Relaxed structures from a DFT study of Ni on Si's site in SiC (F-43m)

They can include metastable forms and reference structures, such as a clean host or a free molecule. Learned potentials proposed many of the starting structures, and made any amorphous part.

A periodic cell (C128NiSi127, charge +1, net moment 1 μB), relaxed in HSE06:
256
Lattice="-8.6976 8.6976 8.6976 8.6976 -8.6976 8.6976 8.6976 8.6976 -8.6976" pbc="T T T"
C 7.555 7.587 -7.556
Si 8.702 6.517 -6.508
Si 6.497 8.705 -6.498
C 7.606 5.433 -5.429
C 5.42 7.609 -5.421
C 9.783 7.607 -5.429
C 7.601 9.783 -5.427
C 5.432 11.96 -5.433
Si 4.35 4.352 -4.351
Si 8.699 4.346 -4.344
Si 6.519 6.524 -4.343
Si 10.875 6.518 -4.34
Si 4.338 8.701 -4.338
Si 8.695 8.697 -4.341
Si 6.515 10.876 -4.339
C 3.264 3.264 -3.265
C 7.611 3.261 -3.26
C 11.962 3.259 -3.259
C 5.434 5.436 -3.259
C 9.785 5.434 -3.258
C 3.255 7.611 -3.256
C 7.608 7.61 -3.26
C 5.43 9.787 -3.257
C 3.257 11.964 -3.258
Si 4.362 2.182 -2.183
Si 8.698 2.174 -2.173
Si 13.045 2.17 -2.17
Si 10.873 4.346 -2.171
Si 2.181 4.358 -2.181
Si 6.525 4.351 -2.174
Si 4.348 6.526 -2.173
Si 8.697 6.523 -2.172
Si 2.17 8.699 -2.171
Si 6.52 8.699 -2.171
Si 4.344 10.875 -2.17
Si 2.17 13.049 -2.17
C 7.61 1.087 -1.087
C 11.958 1.086 -1.086
C 1.092 3.268 -1.093
C 5.439 3.263 -1.088
C 9.784 3.261 -1.086
C 14.142 3.25 -1.086
C 3.262 5.438 -1.087
C 7.61 5.437 -1.086
C 1.085 7.61 -1.085
C 5.434 7.611 -1.086
C 3.258 9.787 -1.085
C 1.084 11.963 -1.085
Si 4.357 0.002 -0.002
Si 8.697 0 0.001
Si 13.038 -0.001 0.003
Si 2.189 2.182 -0.035
Si 6.526 2.175 0
Si 10.869 2.174 0.002
Si 15.215 2.172 0.034
Si 8.697 4.349 0
Si 13.046 4.347 0.007
Si 0 4.352 -0.001
Si 4.351 4.351 -0.006
Si 2.173 6.525 0
Si 6.522 6.523 -0.001
Si -0.001 8.698 0.001
Si 4.346 8.699 0.001
Si 2.172 10.873 0.002
Si -0.002 13.047 0.002
Ni -0.019 17.356 0.018
C 3.271 -1.089 1.09
C 7.61 -1.087 1.088
C 11.957 -1.087 1.089
C 1.109 1.103 1.081
C 5.437 1.087 1.087
C 9.784 1.088 1.089
C 14.124 1.085 1.096
C -1.091 3.264 1.09
C 3.259 3.258 1.085
C 7.61 3.262 1.088
C 11.957 3.262 1.09
C 1.085 5.434 1.087
C 5.434 5.435 1.087
C 9.784 5.436 1.087
C -1.087 7.61 1.087
C 3.259 7.61 1.087
C 7.609 7.61 1.087
C 1.087 9.786 1.088
C 5.434 9.786 1.088
C -1.088 11.962 1.087
C 3.26 11.961 1.089
C 1.084 14.139 1.091
Si 4.358 -2.18 2.181
Si 8.698 -2.174 2.175
Si 13.04 -2.174 2.178
Si 2.18 -0.034 2.181
Si 6.525 0 2.176
Si 10.868 0.001 2.177
Si -0.035 2.172 2.179
Si 4.349 2.172 2.17
Si 8.696 2.176 2.176
Si 13.036 2.178 2.183
Si 2.171 4.347 2.169
Si 6.521 4.347 2.172
Si -2.181 4.355 2.181
Si 10.869 4.351 2.176
Si -0.001 6.524 2.174
Si 4.345 6.521 2.172
Si 8.696 6.523 2.172
Si -2.173 8.699 2.172
Si 2.174 8.697 2.175
Si 6.521 8.697 2.172
Si 0 10.873 2.175
Si 4.349 10.872 2.176
Si -2.176 13.045 2.176
Si 2.175 13.044 2.179
C 3.263 -3.262 3.264
C 7.61 -3.263 3.263
C 11.956 -3.261 3.263
C 5.438 -1.089 3.264
C 9.783 -1.086 3.263
C 3.254 1.087 3.255
C 7.61 1.088 3.263
C 11.954 1.089 3.267
C 1.085 3.25 3.253
C 5.432 3.26 3.26
C 9.783 3.266 3.266
C -1.089 5.436 3.262
C 3.258 5.432 3.259
C 7.608 5.435 3.26
C -3.259 7.611 3.259
C 1.086 7.61 3.261
C 5.433 7.609 3.259
C -1.086 9.786 3.26
C 3.263 9.785 3.265
C -3.262 11.96 3.261
C 1.087 11.96 3.263
Si 8.703 -4.347 4.346
Si 10.87 -2.172 4.349
Si 2.17 2.17 4.35
Si 6.521 2.174 4.348
Si -0.007 4.347 4.348
Si 4.345 4.346 4.346
Si 8.691 4.351 4.35
Si -2.175 6.525 4.35
Si 2.171 6.521 4.346
Si 6.516 6.518 4.339
Si -4.341 8.703 4.34
Si 0 8.698 4.348
Si 4.347 8.691 4.348
Si -2.171 10.874 4.346
Si 4.351 -4.352 4.352
Si 6.526 -2.176 4.352
Si 4.349 -0.006 4.35
Si 8.697 0.001 4.351
Si 10.867 2.177 4.353
Si -4.353 4.352 4.352
Si 2.174 10.871 4.351
C 5.438 -3.266 5.439
C 9.784 -3.26 5.436
C 3.262 -1.089 5.438
C 7.61 -1.087 5.438
C 1.085 1.086 5.437
C 5.432 1.088 5.434
C 9.782 1.089 5.439
C -1.09 3.262 5.438
C 3.258 3.259 5.433
C 7.608 3.264 5.437
C -3.264 5.438 5.437
C 1.086 5.432 5.432
C 5.433 5.435 5.434
C 9.785 5.447 5.443
C -5.428 7.614 5.428
C -1.087 7.61 5.435
C 3.259 7.608 5.435
C 7.607 7.609 5.427
C -3.257 9.786 5.432
C 1.087 9.785 5.436
C 5.442 9.784 5.443
Si 6.528 -4.351 6.526
Si 4.351 -2.177 6.526
Si 8.697 -2.173 6.524
Si 2.174 -0.001 6.526
Si 6.522 0 6.523
Si -0.002 2.174 6.526
Si 4.346 2.173 6.523
Si 8.695 2.175 6.525
Si 2.171 4.346 6.522
Si 6.518 4.347 6.522
Si -2.177 4.351 6.526
Si -4.347 6.529 6.522
Si -0.002 6.522 6.522
Si 4.339 6.518 6.52
Si 8.672 6.527 6.519
Si -6.499 8.726 6.499
Si -2.172 8.699 6.522
Si 2.171 8.697 6.523
Si 6.516 8.664 6.517
C 3.265 -3.266 7.612
C 7.611 -3.264 7.612
C 1.088 -1.088 7.611
C 5.436 -1.088 7.611
C -1.09 1.088 7.611
C 3.261 1.087 7.61
C 7.609 1.089 7.61
C -3.266 3.266 7.612
C 1.085 3.261 7.61
C 5.434 3.262 7.61
C -5.444 5.447 7.61
C -1.088 5.436 7.611
C 3.258 5.434 7.609
C 7.606 5.441 7.614
C -7.575 7.633 7.575
C -3.261 7.611 7.61
C 1.086 7.609 7.61
C 5.428 7.606 7.612
C -5.422 9.79 7.601
Si 2.175 -2.176 8.699
Si 6.523 -2.173 8.698
Si -0.001 0 8.698
Si 4.349 0 8.698
Si -2.177 2.176 8.699
Si 2.173 2.174 8.697
Si 6.522 2.175 8.697
Si -0.001 4.349 8.698
Si 4.343 4.346 8.695
Si -4.35 4.351 8.703
Si -6.519 6.527 8.723
Si -2.173 6.523 8.699
Si 2.171 6.523 8.697
Si 6.507 6.517 8.693
C 5.435 -3.262 9.786
C 3.262 -1.087 9.784
C 1.086 1.087 9.784
C 5.437 1.088 9.783
C -1.088 3.262 9.785
C 3.26 3.261 9.784
C -3.26 5.435 9.787
C 1.086 5.437 9.784
C 5.429 5.433 9.789
Si 4.347 -2.172 10.872
Si 2.175 0.001 10.869
Si 0 2.175 10.869
Si 4.351 2.176 10.868
Si -2.173 4.347 10.874
Si 2.174 4.351 10.869
C 3.26 -3.26 11.961
C 1.087 -1.087 11.958
C -1.088 1.087 11.958
C 3.265 1.088 11.954
C -3.26 3.26 11.962
C 1.087 3.263 11.956
Si 2.175 -2.169 13.044
Si 0.001 0.002 13.038
Si -2.171 2.172 13.046
Si 2.183 2.182 13.033
C 1.096 1.092 14.119
C -1.085 3.258 14.135
Si 0.034 2.182 15.206
C -1.082 1.103 16.286

A periodic cell (C128NiSi127, net moment 2 μB), relaxed in HSE06:
256
Lattice="-8.6976 8.6976 8.6976 8.6976 -8.6976 8.6976 8.6976 8.6976 -8.6976" pbc="T T T"
Si 8.696 6.528 -6.529
Si 6.515 8.699 -6.515
C 7.608 5.435 -5.435
C 5.425 7.611 -5.426
Si 4.35 4.35 -4.35
Si 8.698 4.349 -4.349
Si 6.521 6.525 -4.349
Si 4.344 8.698 -4.344
C 3.263 3.263 -3.263
C 7.611 3.262 -3.262
C 11.962 3.26 -3.26
C 5.436 5.436 -3.261
C 9.786 5.436 -3.262
C 3.258 7.611 -3.258
C 7.61 7.611 -3.262
C 5.434 9.786 -3.26
C 3.261 11.959 -3.262
Si 4.351 2.176 -2.176
Si 8.697 2.174 -2.174
Si 13.048 2.17 -2.17
Si 6.524 4.35 -2.175
Si 10.873 4.348 -2.174
Si 2.179 4.354 -2.176
Si 4.349 6.525 -2.175
Si 8.698 6.523 -2.176
Si 2.172 8.698 -2.173
Si 6.523 8.698 -2.175
Si 4.348 10.873 -2.174
C 3.265 1.09 -1.09
C 7.61 1.087 -1.087
C 11.959 1.086 -1.086
C 1.095 3.269 -1.087
C 5.438 3.263 -1.088
C 9.785 3.261 -1.087
C 3.264 5.439 -1.087
C 7.611 5.437 -1.088
C 1.086 7.61 -1.086
C 5.437 7.612 -1.087
C 3.261 9.785 -1.086
C 1.087 11.96 -1.087
Ni 0.019 -0.02 0.019
Si 4.347 0.002 -0.002
Si 8.697 0 0
Si 13.045 -0.001 0.001
Si 2.183 2.182 -0.002
Si 6.522 2.174 -0.001
Si 10.871 2.174 0
Si 0.001 4.35 0.001
Si 8.697 4.349 -0.001
Si 4.354 4.354 -0.001
Si 2.175 6.523 0
Si 6.525 6.525 -0.001
Si 0 8.698 0
Si 4.349 8.698 0
Si 2.174 10.873 0
C 3.259 -1.085 1.085
C 7.61 -1.088 1.088
C 11.959 -1.088 1.088
C 16.242 -1.117 1.117
C 5.435 1.087 1.087
C 9.785 1.086 1.086
C 14.126 1.087 1.095
C 1.117 1.152 1.117
C -1.087 3.269 1.095
C 3.272 3.272 1.086
C 7.61 3.261 1.086
C 11.958 3.262 1.088
C 1.088 5.436 1.088
C 5.439 5.44 1.086
C 9.785 5.436 1.087
C -1.086 7.61 1.086
C 3.261 7.611 1.087
C 7.611 7.611 1.087
C 1.088 9.785 1.088
C 5.436 9.785 1.088
C -1.087 11.96 1.087
C 3.262 11.96 1.088
C 1.085 14.136 1.085
Si 4.347 -2.173 2.173
Si 8.698 -2.175 2.175
Si 13.046 -2.176 2.175
Si 2.169 0.001 2.169
Si 6.522 0 2.174
Si 10.871 0 2.175
Si -0.002 2.182 2.183
Si 4.349 2.176 2.173
Si 8.697 2.173 2.173
Si 13.041 2.176 2.18
Si 2.175 4.349 2.175
Si 6.523 4.348 2.172
Si 10.871 4.349 2.175
Si -2.176 4.354 2.18
Si 0 6.523 2.175
Si 4.349 6.523 2.173
Si 8.698 6.523 2.174
Si -2.173 8.698 2.173
Si 2.175 8.697 2.175
Si 6.523 8.697 2.174
Si 0 10.873 2.174
Si 4.349 10.872 2.175
Si 2.173 13.048 2.173
C 3.261 -3.262 3.261
C 7.61 -3.264 3.264
C 11.958 -3.262 3.262
C 1.085 -1.085 3.259
C 5.435 -1.089 3.262
C 9.784 -1.087 3.262
C -1.09 1.09 3.265
C 3.262 1.089 3.262
C 7.61 1.086 3.261
C 11.956 1.087 3.264
C -3.263 3.263 3.263
C 1.086 3.272 3.272
C 5.436 3.262 3.261
C 9.784 3.258 3.258
C -1.088 5.439 3.264
C 3.262 5.437 3.262
C 7.61 5.434 3.259
C -3.258 7.611 3.258
C 1.087 7.611 3.262
C 5.436 7.61 3.261
C -1.087 9.785 3.261
C 3.264 9.785 3.264
C -3.262 11.959 3.261
C 1.088 11.96 3.262
Si 4.349 -4.35 4.35
Si 8.702 -4.349 4.349
Si 2.173 -2.173 4.347
Si 6.523 -2.175 4.35
Si 10.872 -2.173 4.349
Si -0.002 0.002 4.347
Si 4.348 -0.001 4.348
Si 8.697 0 4.349
Si 2.172 2.176 4.349
Si 6.522 2.173 4.348
Si 10.87 2.174 4.349
Si -4.35 4.35 4.35
Si 4.348 4.348 4.348
Si 8.697 4.343 4.344
Si -2.175 6.525 4.349
Si 2.173 6.523 4.349
Si 6.522 6.518 4.344
Si -4.344 8.698 4.344
Si 0 8.698 4.349
Si 4.349 8.693 4.349
Si -2.174 10.873 4.348
Si 2.175 10.872 4.35
Si -2.176 2.175 4.351
Si -0.001 4.354 4.354
C 7.613 -5.441 5.441
C 5.438 -3.265 5.438
C 9.785 -3.261 5.436
C 3.261 -1.089 5.435
C 7.61 -1.088 5.436
C 1.087 1.087 5.435
C 5.435 1.086 5.436
C 9.783 1.087 5.437
C -1.089 3.263 5.438
C 3.261 3.261 5.436
C 7.609 3.26 5.434
C -3.261 5.436 5.436
C 1.086 5.439 5.439
C 5.434 5.434 5.435
C 9.784 5.426 5.425
C -5.426 7.611 5.425
C -1.088 7.612 5.437
C 3.26 7.609 5.436
C 7.61 7.603 5.429
C -3.26 9.786 5.434
C 1.087 9.785 5.436
C 5.441 9.782 5.441
Si 8.73 -6.523 6.523
Si 6.527 -4.351 6.527
Si 4.349 -2.175 6.523
Si 8.698 -2.174 6.524
Si 2.174 0 6.522
Si 6.523 0 6.523
Si -0.001 2.174 6.522
Si 4.348 2.173 6.522
Si 8.697 2.175 6.523
Si -2.175 4.35 6.524
Si 2.172 4.348 6.523
Si 6.522 4.346 6.522
Si 10.87 4.349 6.521
Si -4.349 6.525 6.521
Si -0.001 6.525 6.525
Si 4.344 6.518 6.522
Si 8.696 6.515 6.516
Si -6.515 8.699 6.516
Si -2.175 8.698 6.523
Si 2.174 8.697 6.524
Si 6.522 8.665 6.523
C 7.582 -7.583 7.583
C 5.441 -5.441 7.613
C 3.263 -3.264 7.61
C 7.611 -3.262 7.612
C 1.088 -1.088 7.61
C 5.436 -1.088 7.61
C -1.087 1.087 7.61
C 3.261 1.086 7.61
C 7.61 1.087 7.61
C -3.262 3.262 7.611
C 1.086 3.261 7.61
C 5.434 3.26 7.609
C -5.435 5.435 7.608
C -1.088 5.437 7.611
C 3.258 5.433 7.61
C 7.607 5.433 7.607
C -3.262 7.611 7.611
C 1.087 7.611 7.611
C 5.428 7.603 7.61
Si 6.522 -6.522 8.73
Si 4.349 -4.349 8.703
Si 2.175 -2.175 8.698
Si 6.523 -2.174 8.698
Si 0 0 8.697
Si 4.349 0 8.697
Si -2.175 2.174 8.698
Si 2.172 2.172 8.697
Si 6.523 2.175 8.697
Si -4.349 4.349 8.698
Si -0.001 4.349 8.697
Si 4.344 4.343 8.697
Si 8.696 4.351 8.696
Si -6.528 6.528 8.696
Si -2.176 6.523 8.698
Si 2.174 6.523 8.698
Si 6.515 6.515 8.696
C 5.436 -3.261 9.786
C 3.261 -1.087 9.784
C 1.086 1.086 9.785
C 5.437 1.087 9.784
C -1.088 3.261 9.785
C 3.258 3.258 9.784
C -3.262 5.436 9.786
C 1.086 5.436 9.785
C 5.425 5.425 9.784
Si 4.349 -2.173 10.872
Si 2.175 0 10.872
Si 0 2.174 10.872
Si 4.349 2.174 10.87
Si -2.175 4.348 10.873
Si 2.174 4.349 10.871
Si 6.521 4.349 10.87
C 3.262 -3.262 11.958
C 1.088 -1.088 11.959
C -1.086 1.086 11.96
C 3.264 1.087 11.956
C -3.26 3.26 11.963
C 1.088 3.261 11.958
Si 2.175 -2.176 13.046
Si 0.001 -0.001 13.046
Si -2.171 2.17 13.049
Si 2.179 2.176 13.042
C 1.095 1.087 14.126
C 1.117 -1.118 16.243

A periodic cell (C128NiSi127, charge -1, net moment 3 μB), relaxed in HSE06:
256
Lattice="-8.6976 8.6976 8.6976 8.6976 -8.6976 8.6976 8.6976 8.6976 -8.6976" pbc="T T T"
C 7.558 7.559 -7.559
Si 8.69 6.527 -6.527
Si 6.527 8.69 -6.527
C 7.611 5.426 -5.426
C 5.425 7.611 -5.426
Si 6.522 6.522 -4.351
Si 4.347 4.348 -4.348
Si 8.696 4.346 -4.346
Si 4.346 8.696 -4.346
C 3.261 3.261 -3.262
C 7.611 3.258 -3.258
C 11.957 3.262 -3.262
C 5.435 5.435 -3.26
C 9.785 5.435 -3.261
C 3.258 7.611 -3.258
C 7.61 7.61 -3.262
C 5.435 9.785 -3.261
C 3.262 11.958 -3.262
Si 4.345 2.172 -2.172
Si 8.697 2.173 -2.173
Si 13.049 2.175 -2.175
Si 2.172 4.346 -2.172
Si 6.522 4.348 -2.174
Si 10.872 4.35 -2.175
Si 4.348 6.523 -2.174
Si 8.697 6.524 -2.177
Si 2.172 8.697 -2.173
Si 6.523 8.697 -2.177
Si 4.349 10.872 -2.175
Si 2.175 13.049 -2.175
C 3.263 1.088 -1.088
C 7.61 1.086 -1.086
C 11.96 1.087 -1.087
C 1.088 3.263 -1.088
C 5.437 3.262 -1.088
C 9.785 3.261 -1.087
C 3.262 5.437 -1.088
C 7.611 5.436 -1.088
C 1.086 7.61 -1.086
C 5.436 7.611 -1.088
C 3.261 9.785 -1.087
C 1.087 11.96 -1.087
Ni 0 0 0
Si 4.342 0 0
Si 8.697 0 0
Si 13.053 0 0
Si 2.17 2.17 0.007
Si 6.521 2.174 0
Si 10.874 2.174 0
Si 0 4.342 0
Si 8.697 4.349 0
Si 4.351 4.351 0.001
Si 2.173 6.521 0
Si 6.524 6.525 0
Si 0 8.698 0
Si 4.348 8.698 0
Si 2.173 10.874 0
Si 0 13.053 0
C 3.262 -1.089 1.088
C 7.61 -1.086 1.086
C 11.96 -1.087 1.087
C 1.138 1.139 1.139
C 5.435 1.087 1.087
C 9.785 1.086 1.086
C 14.132 1.088 1.088
C -1.089 3.263 1.088
C 3.272 3.272 1.086
C 7.61 3.261 1.087
C 11.958 3.262 1.088
C 1.087 5.435 1.087
C 5.439 5.439 1.086
C 9.784 5.436 1.088
C -1.087 7.61 1.086
C 3.261 7.61 1.087
C 7.611 7.611 1.088
C 1.086 9.785 1.086
C 5.436 9.784 1.087
C -1.088 11.96 1.087
C 3.262 11.958 1.088
C 1.088 14.132 1.088
Si 4.345 -2.172 2.172
Si 8.697 -2.173 2.173
Si 13.049 -2.175 2.175
Si 2.17 0.007 2.17
Si 6.521 0 2.174
Si 10.874 0 2.174
Si 0.007 2.17 2.17
Si 4.346 2.175 2.175
Si 8.697 2.173 2.173
Si 13.049 2.172 2.172
Si -2.172 4.345 2.172
Si 2.175 4.346 2.175
Si 6.523 4.35 2.175
Si 10.872 4.348 2.174
Si 0 6.521 2.174
Si 4.349 6.523 2.175
Si 8.698 6.524 2.177
Si -2.173 8.697 2.173
Si 2.172 8.698 2.173
Si 6.523 8.698 2.177
Si -0.001 10.874 2.174
Si 4.347 10.872 2.174
Si -2.176 13.049 2.175
Si 2.172 13.05 2.172
C 3.261 -3.262 3.262
C 7.611 -3.258 3.258
C 11.957 -3.263 3.262
C 1.088 -1.089 3.263
C 5.437 -1.088 3.262
C 9.785 -1.087 3.261
C -1.089 1.088 3.263
C 3.271 1.086 3.272
C 7.61 1.086 3.261
C 11.958 1.087 3.262
C -3.262 3.261 3.262
C 1.086 3.272 3.272
C 5.437 3.262 3.262
C 9.784 3.258 3.258
C -1.088 5.437 3.262
C 3.262 5.437 3.262
C 7.61 5.435 3.261
C -3.258 7.611 3.258
C 1.086 7.61 3.261
C 5.435 7.61 3.261
C -1.087 9.785 3.261
C 3.258 9.784 3.258
C -3.263 11.958 3.262
C 1.087 11.958 3.262
Si 4.347 -4.348 4.348
Si 8.696 -4.346 4.346
Si 2.172 -2.172 4.346
Si 6.522 -2.174 4.348
Si 10.872 -2.175 4.35
Si 0 0 4.342
Si 8.697 0 4.349
Si -2.172 2.172 4.346
Si 2.175 2.175 4.346
Si 6.523 2.175 4.35
Si 10.872 2.174 4.348
Si -4.348 4.348 4.348
Si 4.349 4.35 4.35
Si 8.698 4.346 4.346
Si -2.175 6.523 4.348
Si 2.174 6.523 4.35
Si -4.347 8.696 4.346
Si 0 8.698 4.349
Si 4.346 8.699 4.346
Si -2.175 10.872 4.35
Si 2.174 10.872 4.348
Si 4.351 0.001 4.351
Si 0.001 4.351 4.351
Si 6.525 6.525 4.352
C 7.611 -5.426 5.426
C 5.435 -3.26 5.435
C 9.785 -3.261 5.435
C 3.262 -1.088 5.437
C 7.611 -1.088 5.436
C 1.087 1.087 5.435
C 5.439 1.086 5.44
C 9.784 1.087 5.436
C -1.088 3.262 5.437
C 3.262 3.262 5.438
C 7.61 3.261 5.435
C -3.261 5.435 5.435
C 1.086 5.439 5.44
C 5.436 5.436 5.436
C 9.784 5.425 5.426
C -5.426 7.611 5.426
C -1.088 7.611 5.436
C 3.26 7.61 5.435
C 7.609 7.609 5.435
C -3.261 9.785 5.435
C 1.087 9.784 5.436
C 5.425 9.784 5.426
Si 8.69 -6.527 6.527
Si 6.522 -4.352 6.522
Si 4.347 -2.174 6.523
Si 8.697 -2.177 6.524
Si 2.173 0 6.521
Si 6.524 0 6.525
Si 0 2.174 6.521
Si 4.349 2.175 6.523
Si 8.698 2.177 6.524
Si -2.175 4.348 6.523
Si 2.174 4.35 6.523
Si 6.525 4.352 6.526
Si -4.352 6.522 6.522
Si 0 6.525 6.525
Si 4.352 6.525 6.526
Si 8.705 6.527 6.527
Si -6.528 8.69 6.527
Si -2.177 8.697 6.524
Si 2.176 8.698 6.524
Si 6.527 8.705 6.527
C 7.558 -7.559 7.559
C 5.425 -5.426 7.612
C 3.258 -3.258 7.611
C 7.61 -3.263 7.61
C 1.086 -1.086 7.61
C 5.436 -1.088 7.611
C -1.087 1.086 7.61
C 3.261 1.086 7.61
C 7.611 1.087 7.611
C -3.258 3.258 7.611
C 1.086 3.261 7.61
C 5.435 3.261 7.61
C -5.426 5.426 7.611
C -1.088 5.436 7.611
C 3.26 5.435 7.61
C 7.609 5.435 7.609
C -7.559 7.559 7.559
C -3.263 7.61 7.61
C 1.087 7.611 7.611
C 5.434 7.609 7.609
Si 6.527 -6.527 8.69
Si 4.346 -4.346 8.697
Si 2.172 -2.173 8.698
Si 6.523 -2.177 8.697
Si 0 0 8.698
Si 4.348 0 8.698
Si -2.173 2.173 8.698
Si 2.172 2.173 8.698
Si 6.523 2.177 8.698
Si -4.347 4.346 8.697
Si 0 4.349 8.698
Si 4.346 4.346 8.699
Si -6.528 6.527 8.69
Si -2.177 6.524 8.697
Si 2.176 6.524 8.698
Si 6.527 6.527 8.705
C 5.435 -3.261 9.785
C 3.261 -1.087 9.785
C 1.086 1.086 9.785
C 5.436 1.087 9.784
C -1.087 3.261 9.785
C 3.258 3.258 9.784
C -3.261 5.435 9.785
C 1.087 5.436 9.784
C 5.425 5.426 9.784
Si 4.349 -2.175 10.872
Si 2.173 -0.001 10.874
Si -0.001 2.174 10.874
Si 4.347 2.174 10.873
Si -2.175 4.35 10.872
Si 2.174 4.348 10.873
C 3.262 -3.263 11.958
C 1.087 -1.087 11.96
C -1.088 1.087 11.96
C 3.262 1.087 11.958
C -3.263 3.262 11.958
C 1.087 3.262 11.958
Si 2.175 -2.175 13.049
Si -2.176 2.175 13.049
Si 2.172 2.172 13.05
Si 0 0 13.053
C 1.088 1.088 14.132
